Relaxed surfaces of BaSn2P2 (P42mc)

Miller indices refer to the conventional cell with roughly a = 8.2 Å, c = 9.3 Å. A slab's termination, or an adsorbate's site, needn't be the most stable one. Unless it was free, the lattice is the bulk crystal's, which may come from another functional.

A (100) slab (16 Ba, 32 P and 32 Sn atoms), relaxed in r2SCAN with the first 30 atoms held:
80
Lattice="8.1346 0 0 0 18.2896 0 0 0 32.0693" pbc="T T F"
Sn 0 1.347 13.401
Sn 0 10.492 13.401
P 2.212 2.275 14.148
P 5.922 2.275 14.148
P 2.212 11.419 14.148
P 5.922 11.419 14.148
P 2.181 6.847 14.179
P 5.954 6.847 14.179
P 2.181 15.992 14.179
P 5.954 15.992 14.179
Sn 0 8.021 14.639
Sn 0 17.166 14.639
Ba 4.067 0.103 16.035
Ba 0 4.324 16.035
Ba 4.067 4.676 16.035
Ba 4.067 9.248 16.035
Ba 0 13.469 16.035
Ba 4.067 13.82 16.035
Sn 0 8.021 17.431
Sn 0 17.166 17.431
P 2.212 2.275 17.921
P 5.922 2.275 17.921
P 2.181 6.847 17.89
P 5.954 6.847 17.89
P 2.212 11.419 17.921
P 5.922 11.419 17.921
P 2.181 15.992 17.89
P 5.954 15.992 17.89
Sn 0 1.347 18.669
Sn 0 10.492 18.669
Ba 4.067 9.248 8.405
Sn 0 7.955 8.653
Ba 4.067 4.592 8.851
Ba 0 13.508 9.033
P 2.185 7.051 9.729
P 5.95 7.051 9.729
P 2.137 15.954 9.727
P 5.998 15.954 9.727
P 2.31 2.143 9.904
P 5.825 2.143 9.904
P 2.135 11.256 9.864
P 5.999 11.256 9.864
Sn 0 17.191 9.881
Sn 0 1.603 10.545
Sn 0 10.058 10.555
Ba 4.067 18.076 11.488
Sn 1.433 6 11.894
Sn 6.701 6 11.894
Sn 2.669 12.537 11.937
Sn 5.466 12.537 11.937
Sn 2.645 3.479 12.014
Sn 5.49 3.479 12.014
Sn 1.461 15.048 11.998
Sn 6.674 15.048 11.998
Ba 4.067 8.897 12.162
Ba 4.067 18.042 19.907
Sn 2.669 3.392 20.132
Sn 5.466 3.392 20.132
Sn 1.461 5.904 20.071
Sn 6.674 5.904 20.071
Sn 2.645 12.624 20.056
Sn 5.49 12.624 20.056
Sn 1.433 15.144 20.176
Sn 6.701 15.144 20.176
Ba 4.067 8.931 20.582
Sn 0 0.913 21.514
Sn 0 10.747 21.524
P 2.135 2.111 22.206
P 5.999 2.111 22.206
Sn 0 8.047 22.189
P 2.31 11.288 22.165
P 5.825 11.288 22.165
P 2.137 6.81 22.342
P 5.998 6.81 22.342
P 2.185 16.196 22.34
P 5.95 16.196 22.34
Ba 0 4.363 23.036
Ba 4.067 13.736 23.218
Sn 0 17.1 23.416
Ba 4.067 0.103 23.664

A (100) slab (8 Ba, 16 P and 16 Sn atoms), relaxed in r2SCAN with the first 14 atoms held:
40
Lattice="8.1346 0 0 0 9.1448 0 0 0 30.6734" pbc="T T F"
Sn 0 1.347 13.401
P 2.212 2.275 14.148
P 5.922 2.275 14.148
P 2.181 6.847 14.179
P 5.954 6.847 14.179
Sn 0 8.021 14.639
Ba 4.067 0.103 16.035
Ba 0 4.324 16.035
Ba 4.067 4.676 16.035
Sn 0 8.021 17.431
P 2.212 2.275 17.921
P 5.922 2.275 17.921
P 2.181 6.847 17.89
P 5.954 6.847 17.89
Sn 0 7.884 8.216
Ba 4.067 8.889 8.36
Ba 4.067 4.337 8.962
Ba 0 4.091 9.282
P 2.013 6.634 9.25
P 6.121 6.634 9.25
P 2.183 1.845 9.954
P 5.952 1.845 9.954
Sn 0 0.528 10.573
Sn 1.476 6.187 11.798
Sn 6.659 6.187 11.798
Sn 2.587 3.456 11.977
Sn 5.548 3.456 11.977
Ba 4.067 0.053 12.297
Sn 0 1.353 18.696
Sn 2.672 3.403 20.134
Sn 5.462 3.403 20.134
Sn 1.445 5.898 20.111
Sn 6.69 5.898 20.111
Ba 4.067 9.045 20.422
Sn 0 1.601 21.604
P 2.292 2.167 22.239
P 5.843 2.167 22.239
P 2.244 7.019 22.176
P 5.891 7.019 22.176
Sn 0 7.952 22.323

A (001) slab (8 Ba, 16 P and 16 Sn atoms), relaxed in r2SCAN with the first 20 atoms held:
40
Lattice="8.1346 0 0 0 8.1346 0 0 0 33.7384" pbc="T T F"
Ba 4.067 4.067 12.472
Sn 1.433 0 13.717
Sn 6.701 0 13.717
P 2.181 2.212 14.644
P 5.954 2.212 14.644
P 2.181 5.922 14.644
P 5.954 5.922 14.644
Sn 0 2.671 15.818
Sn 0 5.463 15.818
Ba 4.067 0 16.694
Ba 4.067 4.067 17.045
Sn 0 1.433 18.289
Sn 0 6.701 18.289
P 2.212 2.181 19.216
P 5.922 2.181 19.216
P 2.212 5.954 19.216
P 5.922 5.954 19.216
Sn 2.671 0 20.39
Sn 5.463 0 20.39
Ba 0 4.067 21.266
Ba 4.067 4.067 8.52
Sn 0 1.603 8.829
Sn 0 6.532 8.829
P 2.038 2.265 10.215
P 6.097 2.265 10.215
P 2.038 5.87 10.215
P 6.097 5.87 10.215
Sn 2.632 0 11.124
Sn 5.502 0 11.124
Ba 0 4.067 12.2
Ba 4.067 4.067 21.996
Sn 1.378 0 22.795
Sn 6.757 0 22.795
P 2.051 2.164 23.837
P 6.084 2.164 23.837
P 2.051 5.971 23.837
P 6.084 5.971 23.837
Ba 4.067 0 25.195
Sn 0 2.554 25.301
Sn 0 5.581 25.301

A (101) slab (16 Ba, 32 P and 32 Sn atoms), relaxed in r2SCAN with the first 34 atoms held:
80
Lattice="12.2393 0 0 0 16.2693 0 0 0 27.9559" pbc="T T F"
Sn 6.887 0 12.01
Sn 6.887 8.135 12.01
Sn 9.41 2.671 12.336
Sn 9.41 5.463 12.336
Sn 9.41 10.806 12.336
Sn 9.41 13.598 12.336
P 1.18 2.181 12.941
P 1.18 5.954 12.941
P 1.18 10.315 12.941
P 1.18 14.088 12.941
P 7.083 2.212 13.185
Ba 4.207 4.067 13.151
P 7.083 5.922 13.185
P 7.083 10.347 13.185
Ba 4.207 12.202 13.151
P 7.083 14.057 13.185
Sn 2.362 0 13.379
Sn 2.362 8.135 13.379
Sn 11.256 1.433 13.978
Sn 11.256 6.701 13.978
Sn 11.256 9.568 13.978
Sn 11.256 14.836 13.978
Sn 3.386 0 15.946
Sn 3.386 8.135 15.946
Ba 7.36 0 15.956
P 4.575 2.212 16.004
Ba 1.241 4.067 15.956
P 4.575 5.922 16.004
Ba 7.36 8.135 15.956
P 4.575 10.347 16.004
Ba 1.241 12.202 15.956
P 4.575 14.057 16.004
Ba 7.623 4.067 16.19
Ba 7.623 12.202 16.19
Sn 3.03 0.588 8.136
Sn 3.03 7.546 8.136
Sn 8.412 0.011 9.467
Sn 8.412 8.124 9.467
P 2.966 9.679 9.556
P 2.966 14.725 9.556
Ba 7.42 12.202 9.821
P 9.823 2.158 9.906
P 9.823 5.976 9.906
P 9.903 10.257 9.921
P 9.903 14.147 9.921
P 3.775 2.224 9.979
Ba 6.925 4.067 10.037
P 3.775 5.91 9.979
Ba 0.688 12.202 10.218
Ba 0.853 4.067 10.291
Ba 12.183 0 10.59
Ba 12.183 8.135 10.59
Sn 4.132 0.028 11.184
Sn 4.132 8.107 11.184
P 10.368 2.04 16.275
P 10.368 6.095 16.275
P 10.442 10.384 16.256
P 10.442 14.02 16.256
Sn 10.855 8.258 17.557
Sn 10.855 16.146 17.557
Sn 1.402 8.177 18.004
Sn 1.402 16.227 18.004
Sn 3.859 2.664 18.417
Sn 3.859 5.471 18.417
Sn 4.293 10.767 18.481
Sn 4.293 13.637 18.481
P 1.486 2.26 18.941
P 1.486 5.874 18.941
P 6.435 9.314 18.861
P 6.435 15.09 18.861
Ba 10.962 4.067 18.986
P 8.265 1.884 19.104
P 8.265 6.251 19.104
P 1.941 10.302 19.211
Ba 11.715 12.202 19.217
P 1.941 14.102 19.211
Sn 5.963 1.146 19.613
Sn 5.963 6.989 19.613
Sn 8.991 8.58 19.846
Sn 8.991 15.824 19.846
